Relaxed structures: In0.25Al0.75As/AlAs on In0.75Ga0.25P(001)

Each layer is strained to the substrate's lattice, and an alloy is one quasirandom cell.

Bulk AlAs, strained in its (001) plane (AlAs), relaxed in r2SCAN+rVV10:
{"group": "I-4m2", "cell": {"a": 4.082, "c": 5.558}, "sites": [["Al", "2d", 0, 0.5, 0.75], ["As", "2b", 0, 0, 0.5]]}

A superlattice of the two layers (41 Al, 48 As and 7 In atoms), relaxed in r2SCAN:
96
Lattice="8.1642 0 0 0 8.1642 0 0 0 33.9493" pbc="T T T"
Al 4.124 0.003 0.717
In 8.115 0.003 0.716
Al 4.119 4.08 0.719
Al 8.124 4.08 0.714
As 2.037 4.08 2.012
As 2.137 0.003 2.1
As 6.122 4.073 2.19
As 6.02 0.01 2.279
In 2.054 6.101 3.646
Al 6.107 6.107 3.616
In 2.053 2.065 3.654
Al 6.106 2.058 3.655
As 8.065 2.042 5.144
As 4.199 6.112 5.132
As 8.048 6.122 5.107
As 4.179 2.05 5.17
Al 4.125 4.098 6.513
Al 8.114 4.098 6.508
Al 4.128 8.146 6.515
Al 8.117 8.148 6.51
As 2.047 4.18 7.811
As 2.04 8.067 7.834
As 6.109 4.082 7.945
As 6.123 -0.001 7.967
In 2.064 2.053 9.333
Al 6.108 2.054 9.335
Al 2.059 6.109 9.324
Al 6.11 6.11 9.334
As 8.156 6.026 10.677
As 8.056 2.137 10.771
As 4.098 6.123 10.762
As 4.199 2.038 10.856
Al 4.13 4.102 12.197
Al 8.112 4.105 12.199
Al 4.137 8.143 12.203
In 8.106 8.139 12.208
As 2.039 4.087 13.473
As 2.141 8.161 13.571
As 6.119 4.104 13.688
As 6.018 8.147 13.785
In 2.057 2.069 15.113
Al 6.104 2.063 15.117
In 2.058 6.097 15.123
Al 6.104 6.104 15.149
As 8.066 2.046 16.595
As 4.18 2.061 16.634
As 8.072 6.12 16.61
As 4.175 6.104 16.65
Al 4.112 0.004 17.99
Al 8.134 0.004 17.977
Al 4.112 4.079 18.025
Al 8.133 4.08 17.987
As 2.037 0.003 19.337
As 6.127 0.002 19.407
As 2.031 4.08 19.352
As 6.132 4.081 19.423
Al 2.038 2.039 20.745
Al 2.038 6.126 20.741
Al 6.127 2.038 20.788
Al 6.127 6.127 20.785
As 4.071 2.04 22.148
As 4.071 6.124 22.146
As 0.011 2.039 22.154
As 0.012 6.125 22.152
Al 0.006 0 23.535
Al 4.077 0 23.534
Al 0.006 4.083 23.535
Al 4.077 4.083 23.534
As 2.04 0 24.921
As 6.125 0 24.914
As 2.041 4.082 24.925
As 6.124 4.082 24.918
Al 2.039 2.038 26.305
Al 6.126 2.038 26.304
Al 2.039 6.126 26.304
Al 6.126 6.126 26.304
As 0.003 2.038 27.696
As 4.08 2.032 27.682
As 0.003 6.126 27.696
As 4.08 6.132 27.682
Al 4.077 4.082 29.045
Al 0.006 0 29.091
Al 4.078 0 29.083
Al 0.007 4.083 29.078
As 6.105 4.082 30.424
As 6.121 0 30.464
As 2.062 4.083 30.455
As 2.045 8.163 30.494
Al 6.105 2.059 31.823
Al 6.106 6.105 31.824
Al 2.063 2.058 31.865
Al 2.063 6.106 31.867
As 8.144 2.142 33.174
As 8.143 6.021 33.179
As 4.108 2.043 33.266
As 4.109 6.122 33.272
